Crystal record: Zn2PtSn (Cmc21)

Zn2PtSn was derived from Mg2PtSn (Cmc21; itself a constructed crystal) by replacing Mg by Zn.

How was it computed?
The geometry is from r2SCAN (VASP, 450 eV cutoff) under symmetry constraints. Values from PBEsol (VASP) and the machine-learned potential MACE-MPA-0 follow a separate relaxation.

Computing times, on virtual CPUs of a shared Intel Xeon server
Method | k-points | One run
r2SCAN (VASP) | 10×10×5 | not given
r2SCAN (GPAW) | 10×10×5 | 15 min on 8 CPUs
PBEsol (VASP) | 10×10×5 | not given
MACE-MPA-0 | n/a | under 1 s on 1 CPU
One run is the wall time to compute the 8-atom cell from scratch, at fixed geometry with those k-points, plus any analysis of its bands, orbitals and charges, which differs between methods.

The density of states is a broadened average over interpolated bands, and can be 20% or more from the value at the Fermi level itself.

What does the calculation predict?
Property | r2SCAN | PBEsol | MACE-MPA-0
Formation energy (eV/atom) | −0.302 | −0.295 | −0.300
Volume per atom (Å³) | 17.99 | 17.61 | 18.38
Bulk modulus (GPa) | n/a | n/a | 81
Density of states at E_F (states/eV per atom) | 0.32 | 0.32 | n/a

It has no band gap in r2SCAN.

What is known of its stability?
At 0 K, MACE-MPA-0 finds no imaginary vibration in a supercell of 64 atoms.

Where are the atoms?
The crystal is orthorhombic (Cmc21). Its primitive cell in extended XYZ format, in Å:
8
Lattice="1.9559 -4.4372 0 1.9559 4.4372 0 0 0 8.2916" pbc="T T T"
Zn 1.956 -3.864 0.083
Zn 1.956 3.864 4.229
Zn 1.956 -1.332 1.674
Zn 1.956 1.332 5.819
Sn 1.956 -1.191 6.654
Sn 1.956 1.191 2.508
Pt 1.956 -2.43 4.188
Pt 1.956 2.43 0.042